Relaxed crystal structures

NS2O2 (Cm), relaxed in r2SCAN+D4:
{"group": "Cm", "cell": {"a": 9.534, "b": 9.681, "c": 5.088, "beta": 135.73}, "sites": [["S", "4b", 0, 0.1124, 0], ["N", "4b", 0.1694, 0.1295, 0.0186], ["S", "2a", 0.2721, 0, 0.0183], ["S", "2a", 0.6708, 0, 0.1768], ["O", "2a", 0.8436, 0, 0.2288], ["O", "4b", 0.6841, 0.1238, 0.3738], ["O", "2a", 0.4779, 0, 0.7849]]}

N2S5O7 (P1), no spin, relaxed in r2SCAN+D4:
{"group": "P1", "cell": {"a": 7.873, "b": 8.301, "c": 5.643, "alpha": 50.88, "beta": 79, "gamma": 57.73}, "sites": [["S", "1a", 0, 0, 0], ["S", "1a", 0.3831, 0.6488, -0.0197], ["S", "1a", 0.5863, 0.8359, 0.3344], ["S", "1a", 0.3442, 0.2471, -0.1559], ["S", "1a", 0.7748, -0.0758, -0.2258], ["N", "1a", 0.3585, 0.0781, 0.2149], ["N", "1a", 0.5867, -0.0011, -0.0588], ["O", "1a", -0.0783, 1.223, -0.0571], ["O", "1a", 0.8703, 1.0836, -0.2903], ["O", "1a", 0.2188, 0.9232, -0.0736], ["O", "1a", 0.2603, 0.6622, 0.8043], ["O", "1a", 1.0001, 0.7952, 0.2859], ["O", "1a", 0.4406, 0.459, 0.3147], ["O", "1a", 0.5436, 0.6947, -0.1548]]}

N2S5O5 (P1), no spin, relaxed in r2SCAN+D4:
{"group": "P1", "cell": {"a": 6.717, "b": 8.623, "c": 4.643, "alpha": 63.88, "beta": 81.23, "gamma": 63.51}, "sites": [["S", "1a", 0, 0, 0], ["S", "1a", 0.394, 0.6482, 0.1968], ["S", "1a", 0.922, 0.6761, 0.4094], ["S", "1a", 0.1872, 0.2852, 0.1146], ["S", "1a", 0.4721, 0.0697, -0.489], ["N", "1a", 0.1976, 0.1757, -0.4926], ["N", "1a", 0.4587, 0.1811, 0.1151], ["O", "1a", 0.265, 0.8764, 0.1468], ["O", "1a", 0.8281, 0.6934, 0.1309], ["O", "1a", 0.1998, 0.572, 0.4], ["O", "1a", 0.4007, 0.6459, 0.8876], ["O", "1a", 0.8953, 0.8896, 0.343]]}

N2S5O7 (P1), relaxed in r2SCAN+D4:
{"group": "P1", "cell": {"a": 7.875, "b": 8.302, "c": 5.645, "alpha": 50.87, "beta": 79, "gamma": 57.74}, "sites": [["S", "1a", 0, 0, 0], ["S", "1a", 0.383, 0.649, -0.0198], ["S", "1a", 0.5862, 0.8361, 0.3342], ["S", "1a", 0.3443, 0.2471, -0.156], ["S", "1a", 0.7748, -0.0758, -0.2257], ["N", "1a", 0.3585, 0.0783, 0.2146], ["N", "1a", 0.5868, -0.0011, -0.0588], ["O", "1a", -0.0783, 0.2229, -0.057], ["O", "1a", 0.8703, 0.0836, -0.2901], ["O", "1a", 0.2187, 0.9233, -0.0736], ["O", "1a", 0.2602, 0.6622, 0.8044], ["O", "1a", 0.0001, 0.7952, 0.2858], ["O", "1a", 0.4405, 0.4592, 0.3144], ["O", "1a", 0.5434, 0.695, -0.1551]]}

N2S5O3 (P1), no spin, relaxed in r2SCAN+D4:
{"group": "P1", "cell": {"a": 6.027, "b": 6.651, "c": 5.467, "alpha": 75.86, "beta": 114.99, "gamma": 94.24}, "sites": [["N", "1a", 0, 0, 0], ["N", "1a", 0.0121, 0.3451, -0.0885], ["S", "1a", 0.2334, 0.1703, 1.0706], ["S", "1a", 0.7831, 0.1929, -0.1694], ["S", "1a", -0.0228, 0.7434, 1.0058], ["S", "1a", 0.5915, 0.622, 0.2668], ["S", "1a", -0.0171, 0.6077, 0.3806], ["O", "1a", 0.4836, 0.498, 1.0613], ["O", "1a", 0.5718, 0.5327, 0.529], ["O", "1a", 0.5288, 0.8432, 0.1606]]}

N2S5O6 (P1), relaxed in r2SCAN+D4:
{"group": "P1", "cell": {"a": 7.682, "b": 6.848, "c": 5.081, "alpha": 68.03, "beta": 90.24, "gamma": 117.67}, "sites": [["N", "1a", 0, 0, 0], ["N", "1a", 0.0148, 0.3298, 1.0137], ["S", "1a", 0.1625, 0.3082, 0.8134], ["S", "1a", 0.8582, 0.0447, 0.202], ["S", "1a", 0.0075, 0.7653, 0.9884], ["S", "1a", 0.3402, 0.8001, 0.2784], ["S", "1a", 0.5955, 0.2985, 0.5622], ["O", "1a", 0.0932, 0.6788, 0.2803], ["O", "1a", 0.3261, 0.7286, 0.5911], ["O", "1a", 0.4099, 0.6812, 0.1635], ["O", "1a", 0.4261, 1.0604, 0.1139], ["O", "1a", 0.7249, 0.1976, 0.5693], ["O", "1a", 0.6816, 0.5249, 0.5916]]}
